Relaxed structures from a DFT study of gaseous MnI(CO); name: carbonyliodomanganese

They can include metastable forms and fragments. An ion may have rearranged or come apart. Learned potentials proposed many of the starting structures.

The neutral form of MnI(CO) (1 C, 1 I, 1 Mn and 1 O atoms, quintet), relaxed in ωB97X-D3(BJ):
4
pbc="F F F"
Mn -0.489 0.188 0.342
I -2.453 0.966 1.698
C 1.023 -0.403 -0.709
O 1.92 -0.752 -1.331

The cation of MnI(CO) (1 C, 1 I, 1 Mn and 1 O atoms, charge +1, sextet), relaxed in ωB97X-D3(BJ):
4
pbc="F F F"
Mn -0.631 0.24 0.438
I -2.531 1.007 1.729
C 1.144 -0.454 -0.783
O 2.017 -0.792 -1.384

The anion of MnI(CO) (1 C, 1 I, 1 Mn and 1 O atoms, charge -1, quartet), relaxed in ωB97X-D3(BJ):
4
pbc="F F F"
Mn -0.425 0.167 0.295
I -2.464 0.995 1.679
C 0.975 -0.394 -0.665
O 1.913 -0.768 -1.31
